Relaxed structures: Pmmn RuB2(001) on F-43m SiC(110)

6 cells of RuB2(001) on 6 of SiC(110), with [100] along [001]; the film is strained by +1.4% and −0.7% in the plane and +0.1% along its normal. The learned potential PET-MAD placed the film on the substrate, for up to three pairs of terminations. DFT then relaxed up to 6 Å on each side of the interface, with the rest of the substrate held and the rest of the film rigid, and the same atoms of each slab alone.

The interface (72 B, 72 C, 36 Ru and 72 Si atoms), relaxed in r2SCAN+rVV10:
252
Lattice="0 8.7007 0 -9.2285 0 0 0 0 43.2" pbc="T T F"
C -6.155 1.129 6.886
C -3.079 1.129 6.886
C -0.002 1.129 6.886
C -6.155 5.479 6.886
C -3.079 5.479 6.886
C -0.002 5.479 6.886
Si -7.694 1.952 7.123
Si -4.618 1.952 7.123
Si -1.542 1.952 7.123
Si -7.694 6.303 7.123
Si -4.618 6.303 7.123
Si -1.542 6.303 7.123
Si -6.154 0.003 8.355
Si -3.077 0.003 8.355
Si -0.001 0.003 8.355
C -7.692 3.291 8.393
C -4.616 3.291 8.393
C -1.54 3.291 8.393
Si -6.154 4.353 8.355
Si -3.077 4.353 8.355
Si -0.001 4.353 8.355
C -7.692 7.641 8.393
C -4.616 7.641 8.393
C -1.54 7.641 8.393
C -6.154 1.085 9.937
C -3.078 1.085 9.937
C -0.002 1.085 9.937
C -6.154 5.435 9.937
C -3.078 5.435 9.937
C -0.002 5.435 9.937
Si -7.692 2.173 9.963
Si -4.616 2.173 9.963
Si -1.539 2.173 9.963
Si -7.692 6.523 9.963
Si -4.616 6.523 9.963
Si -1.539 6.523 9.963
Si -6.153 0.003 11.478
Si -3.077 0.003 11.478
Si -0.001 0.003 11.478
C -7.692 3.267 11.482
C -4.616 3.267 11.482
C -1.54 3.267 11.482
Si -6.153 4.353 11.478
Si -3.077 4.353 11.478
Si -0.001 4.353 11.478
C -7.692 7.617 11.482
C -4.616 7.617 11.482
C -1.54 7.617 11.482
C -6.152 1.088 13.016
C -3.076 1.088 13.016
C 0 1.088 13.016
Si -7.69 2.175 13.016
Si -4.614 2.175 13.016
Si -1.538 2.175 13.016
C -6.152 5.438 13.016
C -3.076 5.438 13.016
C 0 5.438 13.016
Si -7.69 6.526 13.016
Si -4.614 6.526 13.016
Si -1.538 6.526 13.016
Si -6.152 0 14.554
Si -3.076 0 14.554
Si 0 0 14.554
C -7.69 3.263 14.554
C -4.614 3.263 14.554
C -1.538 3.263 14.554
Si -6.152 4.35 14.554
Si -3.076 4.35 14.554
Si 0 4.35 14.554
C -7.69 7.613 14.554
C -4.614 7.613 14.554
C -1.538 7.613 14.554
C -6.152 1.088 16.092
C -3.076 1.088 16.092
C 0 1.088 16.092
Si -7.69 2.175 16.092
Si -4.614 2.175 16.092
Si -1.538 2.175 16.092
C -6.152 5.438 16.092
C -3.076 5.438 16.092
C 0 5.438 16.092
Si -7.69 6.526 16.092
Si -4.614 6.526 16.092
Si -1.538 6.526 16.092
Si -6.152 0 17.631
Si -3.076 0 17.631
Si 0 0 17.631
C -7.69 3.263 17.631
C -4.614 3.263 17.631
C -1.538 3.263 17.631
Si -6.152 4.35 17.631
Si -3.076 4.35 17.631
Si 0 4.35 17.631
C -7.69 7.613 17.631
C -4.614 7.613 17.631
C -1.538 7.613 17.631
C 0 5.448 19.137
C -6.147 1.085 19.178
C -3.081 1.084 19.178
C 0 1.087 19.163
Si -7.685 2.17 19.173
Si -4.614 2.173 19.177
Si -1.544 2.17 19.173
C -6.149 5.43 19.181
C -3.079 5.43 19.181
Si -7.681 6.526 19.166
Si -4.614 6.525 19.173
Si -1.547 6.525 19.166
Si 0 4.35 20.637
C -4.614 3.238 20.736
C -7.691 3.26 20.712
C -1.537 3.259 20.712
Si -6.151 4.329 20.721
Si -3.077 4.328 20.721
C -7.677 7.613 20.7
C -4.614 7.594 20.72
C -1.552 7.612 20.699
Si -6.153 8.695 20.724
Si -3.075 8.695 20.725
Si 0 8.69 20.685
C 0 5.541 22.096
C 0 1.143 22.194
C -6.178 1.083 22.287
C -3.051 1.083 22.286
Si -4.614 2.124 22.283
Si -7.701 2.191 22.291
Si -1.527 2.19 22.291
C -6.157 5.389 22.293
C -3.071 5.389 22.293
Si -7.665 6.542 22.26
Si -4.614 6.454 22.251
Si -1.563 6.542 22.26
Si 0 4.364 23.406
Si 0 8.639 23.582
C -4.614 7.592 23.665
C -4.614 3.079 23.85
C -7.793 3.336 23.795
C -1.435 3.336 23.794
Si -6.175 4.199 23.78
Si -3.053 4.199 23.779
C -7.742 7.626 23.759
C -1.487 7.627 23.759
Si -6.151 8.631 23.831
Si -3.078 8.632 23.831
Ru -4.613 1.394 25.61
Ru -4.614 4.208 25.636
Ru 0.001 7.165 25.567
Ru 0.001 1.422 25.679
Ru 0.001 4.068 25.675
Ru -4.613 7.158 25.677
B -7.784 5.705 26.404
B -6.088 5.65 26.403
B -3.139 5.65 26.403
B -1.443 5.705 26.404
B -6.092 8.656 26.364
B -3.135 8.656 26.365
B -7.746 2.778 26.496
B -6.092 2.766 26.467
B -3.135 2.766 26.467
B -1.48 2.778 26.496
B -7.815 8.556 26.462
B -1.412 8.556 26.462
B -8.309 7.106 27.54
B -0.917 7.105 27.54
B -8.311 1.323 27.59
B -5.526 1.334 27.557
B -3.701 1.335 27.557
B -0.916 1.323 27.59
B -5.538 4.248 27.58
B -3.689 4.248 27.58
B -8.3 4.257 27.587
B -0.927 4.257 27.587
B -5.518 7.116 27.578
B -3.709 7.117 27.578
Ru -6.912 8.573 28.444
Ru -2.314 8.573 28.444
Ru -6.926 2.775 28.494
Ru -2.301 2.776 28.494
Ru -6.922 5.7 28.469
Ru -2.305 5.7 28.469
Ru -4.614 1.323 29.643
Ru -4.614 4.23 29.645
Ru 0.001 7.124 29.634
Ru 0 1.334 29.655
Ru 0.001 4.22 29.654
Ru -4.614 7.127 29.663
B -7.832 2.784 30.504
B -6.01 2.771 30.505
B -3.218 2.784 30.504
B -1.395 2.771 30.505
B -7.832 5.684 30.504
B -6.01 5.671 30.505
B -3.218 5.684 30.504
B -1.395 5.671 30.505
B -7.832 8.584 30.504
B -6.01 8.571 30.505
B -3.218 8.584 30.504
B -1.395 8.571 30.505
B -8.315 1.318 31.612
B -5.525 1.335 31.612
B -3.701 1.318 31.612
B -0.911 1.335 31.612
B -8.315 4.218 31.612
B -5.525 4.235 31.612
B -3.701 4.218 31.612
B -0.911 4.235 31.612
B -8.315 7.119 31.612
B -5.525 7.136 31.612
B -3.701 7.119 31.612
B -0.911 7.136 31.612
Ru -6.92 2.776 32.469
Ru -2.306 2.776 32.469
Ru -6.92 5.676 32.469
Ru -2.306 5.676 32.469
Ru -6.92 8.577 32.469
Ru -2.306 8.577 32.469
Ru -9.226 1.328 33.644
Ru -4.612 1.328 33.644
Ru -9.226 4.228 33.644
Ru -4.612 4.228 33.644
Ru -9.226 7.129 33.644
Ru -4.612 7.129 33.644
B -7.857 2.778 34.532
B -5.983 2.778 34.533
B -3.243 2.778 34.532
B -1.369 2.778 34.533
B -7.857 5.678 34.532
B -5.983 5.678 34.533
B -3.243 5.678 34.532
B -1.369 5.678 34.533
B -7.857 8.578 34.532
B -5.983 8.578 34.533
B -3.243 8.578 34.532
B -1.369 8.578 34.533
B -8.378 1.327 35.683
B -5.462 1.326 35.679
B -3.764 1.327 35.683
B -0.848 1.326 35.679
B -8.378 4.227 35.683
B -5.462 4.226 35.679
B -3.764 4.227 35.683
B -0.848 4.226 35.679
B -8.378 7.127 35.683
B -5.462 7.126 35.679
B -3.764 7.127 35.683
B -0.848 7.126 35.679
Ru -6.92 2.779 36.354
Ru -2.306 2.779 36.354
Ru -6.92 5.679 36.354
Ru -2.306 5.679 36.354
Ru -6.92 8.579 36.354
Ru -2.306 8.579 36.354

The strained slab of Pmmn RuB2(001) alone (72 B and 36 Ru atoms), relaxed in r2SCAN+rVV10:
108
Lattice="0 8.7007 0 -9.2285 0 0 0 0 24" pbc="T T F"
Ru -9.227 1.259 6.682
Ru -4.613 1.259 6.682
Ru -9.227 4.159 6.682
Ru -4.613 4.159 6.682
Ru -9.227 7.059 6.682
Ru -4.613 7.059 6.682
B -7.787 2.709 7.372
B -6.053 2.709 7.372
B -3.173 2.709 7.372
B -1.439 2.709 7.372
B -7.787 5.609 7.372
B -6.053 5.609 7.372
B -3.173 5.609 7.372
B -1.439 5.609 7.372
B -7.787 8.509 7.372
B -6.053 8.509 7.372
B -3.173 8.509 7.372
B -1.439 8.509 7.372
B -8.296 1.259 8.527
B -5.544 1.258 8.527
B -3.682 1.259 8.527
B -0.93 1.258 8.527
B -8.296 4.159 8.527
B -5.544 4.159 8.527
B -3.682 4.159 8.527
B -0.93 4.159 8.527
B -8.296 7.059 8.527
B -5.544 7.059 8.527
B -3.682 7.059 8.527
B -0.93 7.059 8.527
Ru -6.92 2.709 9.395
Ru -2.306 2.709 9.395
Ru -6.92 5.609 9.395
Ru -2.306 5.609 9.395
Ru -6.92 8.509 9.395
Ru -2.306 8.509 9.395
Ru -9.227 1.258 10.59
Ru -4.613 1.258 10.59
Ru -9.227 4.159 10.59
Ru -4.613 4.159 10.59
Ru -9.227 7.059 10.59
Ru -4.613 7.059 10.59
B -7.831 2.715 11.446
B -6.009 2.702 11.447
B -3.217 2.715 11.446
B -1.395 2.702 11.447
B -7.831 5.615 11.446
B -6.009 5.602 11.447
B -3.217 5.615 11.446
B -1.395 5.602 11.447
B -7.831 8.516 11.446
B -6.009 8.503 11.447
B -3.217 8.516 11.446
B -1.395 8.503 11.447
B -8.315 1.249 12.554
B -3.7 1.249 12.554
B -5.524 1.266 12.555
B -0.91 1.266 12.555
B -8.315 4.15 12.554
B -3.7 4.15 12.554
B -5.524 4.167 12.555
B -0.91 4.167 12.555
B -8.315 7.05 12.554
B -3.7 7.05 12.554
B -5.524 7.067 12.555
B -0.91 7.067 12.555
Ru -6.92 2.708 13.412
Ru -2.306 2.708 13.412
Ru -6.92 5.608 13.412
Ru -2.306 5.608 13.412
Ru -6.92 8.508 13.412
Ru -2.306 8.508 13.412
Ru -9.226 1.259 14.586
Ru -4.611 1.259 14.586
Ru -9.226 4.16 14.586
Ru -4.611 4.16 14.586
Ru -9.226 7.06 14.586
Ru -4.611 7.06 14.586
B -7.856 2.709 15.475
B -5.982 2.709 15.475
B -3.242 2.709 15.475
B -1.368 2.709 15.475
B -7.856 5.609 15.475
B -5.982 5.609 15.475
B -3.242 5.609 15.475
B -1.368 5.609 15.475
B -7.856 8.509 15.475
B -5.982 8.509 15.475
B -3.242 8.509 15.475
B -1.368 8.509 15.475
B -8.378 1.258 16.625
B -5.461 1.257 16.622
B -3.763 1.258 16.625
B -0.847 1.257 16.622
B -8.378 4.158 16.625
B -5.461 4.157 16.622
B -3.763 4.158 16.625
B -0.847 4.157 16.622
B -8.378 7.058 16.625
B -5.461 7.058 16.622
B -3.763 7.058 16.625
B -0.847 7.058 16.622
Ru -6.92 2.71 17.296
Ru -2.306 2.71 17.296
Ru -6.92 5.61 17.296
Ru -2.306 5.61 17.296
Ru -6.92 8.51 17.296
Ru -2.306 8.51 17.296
